Relaxed structures from a DFT study of MoOCl4 adsorbed on hydroxylated α-Al2O3(0001), with 15.3 bridging OH per nm²

They can include metastable forms and reference structures, such as a clean host or a free molecule. Learned potentials proposed many of the starting structures, and made any amorphous part.

The free adsorbate (4 Cl, 1 Mo and 1 O atoms), relaxed in r2SCAN+rVV10:
6
pbc="F F F"
Mo -0.076 -0.005 -0.062
O -1.355 -0.096 -1.1
Cl -0.682 -1.338 1.698
Cl -0.583 1.772 1.289
Cl 1.291 -1.722 -0.714
Cl 1.405 1.39 -1.11

A slab (49 Al, 4 Cl, 21 H, 1 Mo and 85 O atoms), relaxed in r2SCAN+rVV10 with the first 35 atoms held:
160
Lattice="12.5758 0 0 -6.2879 10.891 0 0 0 28" pbc="T T F"
Al 0.001 0 5
Al 8.085 1.556 5
Al 3.594 3.112 5
Al -0.897 4.668 5
Al 7.187 6.224 5
Al 2.696 7.78 5
Al -1.796 9.335 5
O 11.002 0.59 5.137
O 1.299 1.069 5.137
O 3.871 1.453 5.137
O 6.511 2.146 5.137
O 9.383 2.625 5.137
O -0.621 3.009 5.137
O 2.019 3.702 5.137
O 4.892 4.181 5.137
O 7.464 4.565 5.137
O -2.472 5.258 5.137
O 0.401 5.737 5.137
O 2.972 6.121 5.137
O 5.612 6.814 5.137
O -4.091 7.293 5.137
O -1.519 7.677 5.137
O 1.121 8.369 5.137
O 3.994 8.848 5.137
O 6.565 9.233 5.137
O -3.37 9.925 5.137
O -0.498 10.404 5.137
O 2.074 10.789 5.137
Al 5.391 1.038 6.002
Al 0.899 2.594 6.002
Al 8.984 4.149 6.002
Al 4.492 5.705 6.002
Al 0.001 7.261 6.002
Al -4.49 8.817 6.002
Al 3.594 10.373 6.002
Al 2.696 0.52 6.279
Al 10.777 2.076 6.277
Al 6.29 3.631 6.283
Al 1.799 5.189 6.278
Al -2.695 6.741 6.284
Al 5.39 8.295 6.281
Al 0.902 9.854 6.282
O 4.279 0.058 7.289
O 6.785 0.55 7.287
O 9.595 0.929 7.276
O -0.225 1.625 7.266
O 2.296 2.115 7.272
O 5.105 2.483 7.277
O 7.87 3.176 7.277
O 10.381 3.673 7.274
O 0.611 4.048 7.277
O 3.376 4.731 7.275
O 5.893 5.226 7.277
O 8.701 5.603 7.276
O -1.113 6.295 7.281
O 1.4 6.781 7.275
O 4.211 7.153 7.277
O 6.974 7.846 7.281
O -3.093 8.351 7.296
O -0.279 8.72 7.29
O 2.482 9.396 7.279
O 4.991 9.89 7.272
O -4.768 10.27 7.292
Al 12.558 0.001 8.137
Al 3.593 3.115 8.145
Al 8.089 1.554 8.155
Al -0.907 4.673 8.153
Al 7.19 6.221 8.157
Al 2.702 7.771 8.153
Al -1.784 9.334 8.16
Al 5.399 1.039 8.617
Al 0.878 2.624 8.588
Al 8.982 4.146 8.613
Al 4.497 5.698 8.615
Al 0.009 7.256 8.617
Al -4.493 8.813 8.62
Al 3.584 10.363 8.615
O 1.058 0.982 9.412
O 3.86 1.642 9.448
O 8.358 0.112 9.464
O 11.175 0.467 9.464
O 6.71 2.03 9.453
O 9.203 2.513 9.459
O -0.629 3.233 9.458
O 2.21 3.572 9.46
O 4.712 4.058 9.45
O 7.468 4.79 9.46
O -2.285 5.145 9.461
O 0.223 5.624 9.467
O 2.977 6.331 9.461
O 5.803 6.697 9.466
O 8.305 7.188 9.465
O -1.524 7.904 9.456
O 1.32 8.252 9.457
O 3.818 8.733 9.463
O 6.567 9.459 9.461
O -3.156 9.854 9.531
O -0.706 10.321 9.543
Al 2.58 0.565 10.242
Al 10.775 2.068 10.39
Al 6.308 3.626 10.396
Al 1.815 5.163 10.394
Al -2.692 6.728 10.397
Al 5.396 8.286 10.396
Al 0.93 9.843 10.407
Al 12.537 0.005 10.72
Al 8.066 1.571 10.73
Al 3.619 3.11 10.724
Al -0.91 4.68 10.724
Al 7.167 6.236 10.736
Al 2.685 7.779 10.725
Al -1.769 9.304 10.75
O 2.562 1.895 11.534
O 5.16 2.636 11.505
O -0.224 8.818 11.523
O -4.727 10.462 11.514
O 6.946 0.433 11.612
O 9.61 1.092 11.563
O -0.415 1.535 11.609
H 0.3 2.191 11.629
O 7.681 3.098 11.612
O -2.046 3.552 11.597
H 8.438 3.705 11.647
O 0.632 4.176 11.567
O 3.174 4.614 11.622
O 6.033 5.107 11.596
O 8.714 5.772 11.567
O -1.318 6.197 11.618
O 1.56 6.643 11.605
O 4.226 7.313 11.566
O 6.772 7.766 11.621
O -2.948 8.232 11.567
H 7.526 8.379 11.642
O 2.291 9.303 11.619
O 5.152 9.771 11.618
H 3.933 5.219 11.679
H -0.572 6.817 11.657
H 3.041 9.919 11.669
H 5.064 0.527 12.068
O -1.878 10.716 12.323
H -4.634 10.754 12.429
H 7.26 0.18 12.487
H 9.764 1.309 12.482
H 2.557 1.756 12.487
H 5.313 2.678 12.457
H -1.712 3.293 12.459
H 0.795 4.433 12.475
H 6.331 4.811 12.459
H 8.896 5.956 12.488
H 1.918 6.389 12.459
H 4.392 7.536 12.482
H -2.766 8.026 12.488
H 0.003 8.923 12.454
H 5.519 9.502 12.464
O -2.72 9.007 14.111
Mo -2.02 10.515 14.346
Cl 2.158 0.733 14.4
Cl 5.254 1.872 14.427
Cl 0.193 9.713 14.449
Cl -2.052 10.516 16.631

A slab (49 Al, 4 Cl, 21 H, 1 Mo and 85 O atoms), relaxed in r2SCAN+rVV10 with the first 35 atoms held:
160
Lattice="12.5758 0 0 -6.2879 10.891 0 0 0 28" pbc="T T F"
Al 0.001 0 5
Al 8.085 1.556 5
Al 3.594 3.112 5
Al -0.897 4.668 5
Al 7.187 6.224 5
Al 2.696 7.78 5
Al -1.796 9.335 5
O 11.002 0.59 5.137
O 1.299 1.069 5.137
O 3.871 1.453 5.137
O 6.511 2.146 5.137
O 9.383 2.625 5.137
O -0.621 3.009 5.137
O 2.019 3.702 5.137
O 4.892 4.181 5.137
O 7.464 4.565 5.137
O -2.472 5.258 5.137
O 0.401 5.737 5.137
O 2.972 6.121 5.137
O 5.612 6.814 5.137
O -4.091 7.293 5.137
O -1.519 7.677 5.137
O 1.121 8.369 5.137
O 3.994 8.848 5.137
O 6.565 9.233 5.137
O -3.37 9.925 5.137
O -0.498 10.404 5.137
O 2.074 10.789 5.137
Al 5.391 1.038 6.002
Al 0.899 2.594 6.002
Al 8.984 4.149 6.002
Al 4.492 5.705 6.002
Al 0.001 7.261 6.002
Al -4.49 8.817 6.002
Al 3.594 10.373 6.002
Al 2.696 0.519 6.281
Al 10.781 2.075 6.282
Al 6.289 3.631 6.282
Al 1.798 5.187 6.282
Al -2.694 6.743 6.281
Al 5.391 8.299 6.283
Al 0.9 9.854 6.282
O 4.278 0.066 7.278
O 6.791 0.561 7.276
O 9.599 0.933 7.279
O -0.216 1.621 7.28
O 2.298 2.116 7.277
O 5.106 2.49 7.277
O 7.869 3.178 7.278
O 10.383 3.671 7.276
O 0.614 4.045 7.279
O 3.378 4.734 7.279
O 5.891 5.228 7.277
O 8.699 5.601 7.277
O -1.112 6.29 7.278
O 1.401 6.783 7.278
O 4.208 7.157 7.279
O 6.971 7.845 7.279
O -3.091 8.339 7.276
O -0.282 8.713 7.278
O 2.48 9.401 7.279
O 4.992 9.898 7.279
O -4.774 10.27 7.278
Al 0.003 0 8.155
Al 8.088 1.556 8.152
Al 3.594 3.111 8.154
Al -0.898 4.667 8.153
Al 7.188 6.223 8.153
Al 2.697 7.78 8.155
Al -1.794 9.333 8.153
Al 5.388 1.038 8.613
Al 0.895 2.596 8.617
Al 8.982 4.15 8.614
Al 4.489 5.706 8.615
Al 0 7.261 8.615
Al -4.493 8.819 8.614
Al 3.593 10.376 8.618
O 8.358 0.12 9.462
O 11.187 0.483 9.48
O 1.106 0.967 9.47
O 3.868 1.676 9.459
O 6.693 2.035 9.465
O 9.194 2.517 9.459
O -0.624 3.225 9.468
O 2.205 3.591 9.465
O 4.706 4.075 9.466
O 7.462 4.789 9.462
O -2.285 5.151 9.457
O 0.216 5.628 9.465
O 2.971 6.344 9.465
O 5.797 6.701 9.466
O 8.3 7.188 9.464
O -1.519 7.899 9.463
O 1.306 8.257 9.468
O 3.808 8.743 9.466
O 6.56 9.456 9.454
O -3.18 9.813 9.459
O -0.681 10.299 9.464
Al 2.7 0.517 10.386
Al 10.774 2.074 10.403
Al 6.289 3.631 10.39
Al 1.799 5.184 10.395
Al -2.691 6.741 10.389
Al 5.393 8.297 10.389
Al 0.902 9.852 10.392
Al 12.559 0.018 10.728
Al 8.058 1.577 10.72
Al 3.572 3.131 10.726
Al -0.917 4.687 10.722
Al 7.166 6.243 10.724
Al 2.675 7.799 10.728
Al -1.815 9.356 10.723
O -4.753 10.427 11.532
O 6.937 0.445 11.609
O 9.596 1.109 11.567
O 2.441 1.998 11.593
O 5.114 2.654 11.564
O 7.661 3.1 11.622
O 10.513 3.563 11.566
H 8.416 3.713 11.639
O 0.621 4.209 11.563
O 3.17 4.651 11.63
O 6.037 5.113 11.606
O 8.707 5.769 11.567
O -1.322 6.207 11.626
O 1.545 6.667 11.607
O 4.216 7.324 11.57
O 6.766 7.765 11.623
O -2.943 8.224 11.607
H 7.517 8.383 11.646
O -0.275 8.879 11.568
O 2.273 9.321 11.628
O 5.146 9.774 11.602
O -2.217 10.877 11.623
H 4.821 0.603 11.654
O -0.427 1.52 11.69
H 0.321 2.145 11.697
H 3.922 5.267 11.658
H -0.567 6.819 11.655
H 3.025 9.937 11.659
H 7.325 0.173 12.445
H 6.417 4.834 12.443
H 1.912 6.388 12.449
H -2.559 7.947 12.442
H 5.511 9.503 12.448
H 9.725 1.361 12.483
H 2.774 1.724 12.45
H 5.284 2.886 12.477
H -1.809 3.353 12.468
H 0.783 4.412 12.484
H 8.872 6.021 12.475
H 4.385 7.577 12.478
H -0.108 9.13 12.476
H -4.571 10.584 12.459
Cl 3.938 10.687 14.538
Cl 1.143 2.572 14.583
Cl -5.487 10.273 14.638
Cl 10.55 2.949 14.721
Mo -0.594 1.167 15.099
O -0.587 1.132 16.746

A slab (49 Al, 4 Cl, 21 H, 1 Mo and 85 O atoms), relaxed in r2SCAN+rVV10 with the first 35 atoms held:
160
Lattice="12.5758 0 0 -6.2879 10.891 0 0 0 28" pbc="T T F"
Al 0.001 0 5
Al 8.085 1.556 5
Al 3.594 3.112 5
Al -0.897 4.668 5
Al 7.187 6.224 5
Al 2.696 7.78 5
Al -1.796 9.335 5
O 11.002 0.59 5.137
O 1.299 1.069 5.137
O 3.871 1.453 5.137
O 6.511 2.146 5.137
O 9.383 2.625 5.137
O -0.621 3.009 5.137
O 2.019 3.702 5.137
O 4.892 4.181 5.137
O 7.464 4.565 5.137
O -2.472 5.258 5.137
O 0.401 5.737 5.137
O 2.972 6.121 5.137
O 5.612 6.814 5.137
O -4.091 7.293 5.137
O -1.519 7.677 5.137
O 1.121 8.369 5.137
O 3.994 8.848 5.137
O 6.565 9.233 5.137
O -3.37 9.925 5.137
O -0.498 10.404 5.137
O 2.074 10.789 5.137
Al 5.391 1.038 6.002
Al 0.899 2.594 6.002
Al 8.984 4.149 6.002
Al 4.492 5.705 6.002
Al 0.001 7.261 6.002
Al -4.49 8.817 6.002
Al 3.594 10.373 6.002
Al 2.696 0.52 6.279
Al 10.777 2.076 6.277
Al 6.289 3.631 6.283
Al 1.799 5.189 6.279
Al -2.695 6.741 6.284
Al 5.39 8.296 6.281
Al 0.902 9.854 6.282
O 4.278 0.059 7.289
O 6.784 0.551 7.286
O 9.596 0.93 7.274
O -0.225 1.624 7.267
O 2.297 2.115 7.274
O 5.104 2.484 7.277
O 7.869 3.177 7.276
O 10.381 3.673 7.274
O 0.611 4.047 7.277
O 3.377 4.731 7.276
O 5.892 5.225 7.278
O 8.7 5.604 7.277
O -1.114 6.294 7.281
O 1.4 6.78 7.275
O 4.21 7.152 7.277
O 6.974 7.846 7.28
O -3.092 8.35 7.296
O -0.279 8.718 7.288
O 2.481 9.396 7.277
O 4.99 9.891 7.271
O -4.767 10.27 7.291
Al 12.558 0 8.138
Al 3.594 3.114 8.146
Al 8.089 1.555 8.151
Al -0.907 4.672 8.154
Al 7.189 6.222 8.156
Al 2.702 7.771 8.152
Al -1.783 9.334 8.159
Al 5.4 1.037 8.618
Al 0.877 2.622 8.59
Al 8.98 4.147 8.613
Al 4.496 5.698 8.616
Al 0.009 7.254 8.616
Al -4.494 8.816 8.62
Al 3.585 10.363 8.613
O 1.061 0.981 9.415
O 8.358 0.114 9.457
O 11.175 0.469 9.464
O 3.866 1.643 9.455
O 6.705 2.036 9.452
O 9.2 2.514 9.458
O -0.631 3.232 9.458
O 2.21 3.571 9.46
O 4.711 4.058 9.457
O 7.468 4.791 9.462
O -2.287 5.145 9.462
O 0.221 5.622 9.465
O 2.976 6.33 9.462
O 5.803 6.697 9.465
O 8.306 7.193 9.468
O -1.524 7.9 9.458
O 1.319 8.25 9.455
O 3.817 8.732 9.461
O 6.561 9.458 9.454
O -3.152 9.851 9.529
O -0.704 10.313 9.536
Al 2.587 0.566 10.248
Al 10.773 2.067 10.394
Al 6.305 3.629 10.399
Al 1.811 5.165 10.395
Al -2.693 6.729 10.398
Al 5.397 8.288 10.394
Al 0.935 9.841 10.4
Al 12.536 0.008 10.721
Al 8.062 1.573 10.72
Al 3.61 3.109 10.726
Al -0.913 4.677 10.723
Al 7.169 6.238 10.734
Al 2.686 7.781 10.724
Al -1.774 9.298 10.746
O 2.528 1.905 11.539
O 5.151 2.647 11.533
O -0.218 8.831 11.526
O -4.726 10.457 11.484
O 6.929 0.433 11.582
O 9.599 1.091 11.56
O -0.421 1.534 11.611
H 0.307 2.175 11.639
O 7.675 3.095 11.616
O -2.051 3.551 11.596
O 0.629 4.181 11.565
O 3.171 4.617 11.624
O 6.036 5.111 11.599
O 8.712 5.775 11.571
O -1.319 6.197 11.614
O 1.556 6.648 11.603
O 4.226 7.312 11.565
O 6.771 7.767 11.62
O -2.941 8.234 11.6
H 7.531 8.371 11.643
O 2.29 9.305 11.614
O 5.151 9.771 11.616
H 8.435 3.7 11.653
H 3.928 5.225 11.677
H -0.565 6.807 11.657
H 3.037 9.922 11.672
H 5.301 0.31 12.063
O -1.84 10.72 12.297
H -4.576 10.569 12.427
H 7.222 0.224 12.483
H 9.741 1.297 12.485
H 2.7 1.762 12.476
H 5.292 2.749 12.475
H -1.722 3.293 12.46
H 0.795 4.425 12.476
H 6.358 4.828 12.458
H 8.888 5.989 12.488
H 1.905 6.395 12.461
H 4.39 7.539 12.48
H -2.633 7.979 12.479
H -0.005 8.889 12.461
H 5.51 9.502 12.465
O -3.758 10.199 13.996
Mo -2.151 10.592 14.306
Cl 3.804 2.033 14.388
Cl -1.488 8.326 14.374
Cl 6.548 0.169 14.521
Cl -2.276 10.584 16.59

A slab (49 Al, 4 Cl, 21 H, 1 Mo and 85 O atoms), relaxed in r2SCAN+rVV10 with the first 35 atoms held:
160
Lattice="12.5758 0 0 -6.2879 10.891 0 0 0 28" pbc="T T F"
Al 0.001 0 5
Al 8.085 1.556 5
Al 3.594 3.112 5
Al -0.897 4.668 5
Al 7.187 6.224 5
Al 2.696 7.78 5
Al -1.796 9.335 5
O 11.002 0.59 5.137
O 1.299 1.069 5.137
O 3.871 1.453 5.137
O 6.511 2.146 5.137
O 9.383 2.625 5.137
O -0.621 3.009 5.137
O 2.019 3.702 5.137
O 4.892 4.181 5.137
O 7.464 4.565 5.137
O -2.472 5.258 5.137
O 0.401 5.737 5.137
O 2.972 6.121 5.137
O 5.612 6.814 5.137
O -4.091 7.293 5.137
O -1.519 7.677 5.137
O 1.121 8.369 5.137
O 3.994 8.848 5.137
O 6.565 9.233 5.137
O -3.37 9.925 5.137
O -0.498 10.404 5.137
O 2.074 10.789 5.137
Al 5.391 1.038 6.002
Al 0.899 2.594 6.002
Al 8.984 4.149 6.002
Al 4.492 5.705 6.002
Al 0.001 7.261 6.002
Al -4.49 8.817 6.002
Al 3.594 10.373 6.002
Al 2.696 0.519 6.282
Al 10.781 2.075 6.282
Al 6.289 3.631 6.281
Al 1.798 5.187 6.282
Al -2.694 6.743 6.282
Al 5.391 8.299 6.282
Al 0.899 9.854 6.281
O 4.276 0.066 7.279
O 6.79 0.559 7.276
O 9.599 0.933 7.278
O -0.215 1.622 7.28
O 2.298 2.118 7.279
O 5.107 2.491 7.278
O 7.871 3.177 7.278
O 10.384 3.672 7.276
O 0.616 4.045 7.279
O 3.377 4.733 7.28
O 5.891 5.227 7.277
O 8.699 5.602 7.277
O -1.114 6.29 7.278
O 1.4 6.783 7.277
O 4.207 7.156 7.279
O 6.971 7.845 7.279
O -3.092 8.339 7.277
O -0.284 8.713 7.277
O 2.481 9.401 7.278
O 4.994 9.895 7.278
O -4.774 10.269 7.279
Al 0.003 0 8.155
Al 8.087 1.554 8.153
Al 3.596 3.112 8.155
Al -0.895 4.668 8.152
Al 7.187 6.223 8.154
Al 2.695 7.779 8.153
Al -1.795 9.335 8.153
Al 5.388 1.039 8.614
Al 0.898 2.596 8.617
Al 8.981 4.15 8.613
Al 4.488 5.707 8.617
Al -0.001 7.262 8.614
Al -4.494 8.818 8.615
Al 3.593 10.373 8.615
O 8.362 0.12 9.462
O 11.187 0.477 9.468
O 1.113 0.964 9.466
O 3.865 1.676 9.455
O 6.701 2.034 9.459
O 9.2 2.52 9.464
O -0.624 3.232 9.461
O 2.204 3.595 9.48
O 4.699 4.079 9.47
O 7.461 4.788 9.459
O -2.29 5.147 9.464
O 0.211 5.629 9.458
O 2.97 6.336 9.469
O 5.798 6.703 9.465
O 8.299 7.187 9.466
O -1.521 7.901 9.462
O 1.308 8.262 9.458
O 3.809 8.74 9.465
O 6.564 9.456 9.465
O -3.186 9.813 9.466
O -0.683 10.3 9.464
Al 2.698 0.517 10.389
Al 10.783 2.073 10.392
Al 6.293 3.629 10.386
Al 1.79 5.186 10.403
Al -2.694 6.743 10.39
Al 5.392 8.295 10.395
Al 0.902 9.852 10.389
Al 12.556 0.019 10.728
Al 8.065 1.576 10.723
Al 3.576 3.129 10.729
Al -0.925 4.689 10.719
Al 7.165 6.243 10.726
Al 2.676 7.798 10.722
Al -1.817 9.355 10.724
O 5.128 2.648 11.532
O 6.938 0.445 11.607
H 4.822 0.604 11.646
O 9.606 1.099 11.568
O -0.422 1.542 11.628
O 2.451 1.995 11.602
O 7.664 3.098 11.623
O -2.046 3.556 11.609
O 0.612 4.221 11.567
O 6.034 5.11 11.592
O 8.708 5.766 11.564
O -1.322 6.212 11.622
O 1.53 6.674 11.567
H -0.567 6.825 11.639
O 4.214 7.32 11.563
O 6.763 7.763 11.63
O -2.945 8.225 11.606
O -0.276 8.881 11.567
O 2.271 9.318 11.626
O 5.138 9.779 11.607
O -4.766 10.435 11.57
O -2.217 10.877 11.623
H 0.331 2.157 11.659
H 8.414 3.715 11.654
O 3.166 4.632 11.691
H 3.914 5.256 11.697
H 7.515 8.378 11.658
H 3.026 9.931 11.655
H 7.321 0.168 12.443
H 2.817 1.722 12.448
H -1.659 3.284 12.444
H 6.367 4.835 12.45
H -2.566 7.945 12.443
H 5.505 9.499 12.449
H 9.773 1.351 12.475
H 5.31 2.804 12.459
H 0.741 4.473 12.482
H 8.877 5.997 12.477
H 1.785 6.465 12.468
H 4.376 7.524 12.484
H -0.11 9.133 12.475
H -4.598 10.688 12.478
Cl 1.226 2.918 14.536
Cl 4.373 2.472 14.632
Cl 4.747 5.659 14.584
Cl 1.582 6.067 14.724
Mo 2.996 4.27 15.098
O 3.004 4.232 16.745
